Relaxed surfaces of Y2CoSi2 (C2/m)

Miller indices refer to the conventional cell with roughly a = 10.4 Å, b = 4.1 Å, c = 9.9 Å, beta = 119.0°. A slab's termination, or an adsorbate's site, needn't be the most stable one. Unless it was free, the lattice is the bulk crystal's, which may come from another functional.

A (20-1) slab (4 Co, 8 Si and 8 Y atoms, net moment 5.4 μB), relaxed in r2SCAN:
20
Lattice="4.1488 0 0 -2.0744 8.7359 0 0 0 23.9065" pbc="T T F"
Y 2.074 3.1 7.789
Y 0 7.956 7.932
Si 0 5.141 8.137
Si 0 1.27 8.651
Co 2.074 5.694 8.986
Co 0 3.456 9.772
Si 2.074 7.882 9.973
Si 2.074 4.071 10.717
Y 2.074 1.151 10.781
Y 0 6.167 11.044
Y 0 3.193 12.863
Y 2.074 8.208 13.126
Si 2.074 5.288 13.19
Si 2.074 1.477 13.934
Co 0 5.903 14.134
Co 2.074 3.665 14.921
Si 0 8.09 15.256
Si 0 4.219 15.769
Y 0 1.403 15.975
Y 2.074 6.259 16.117
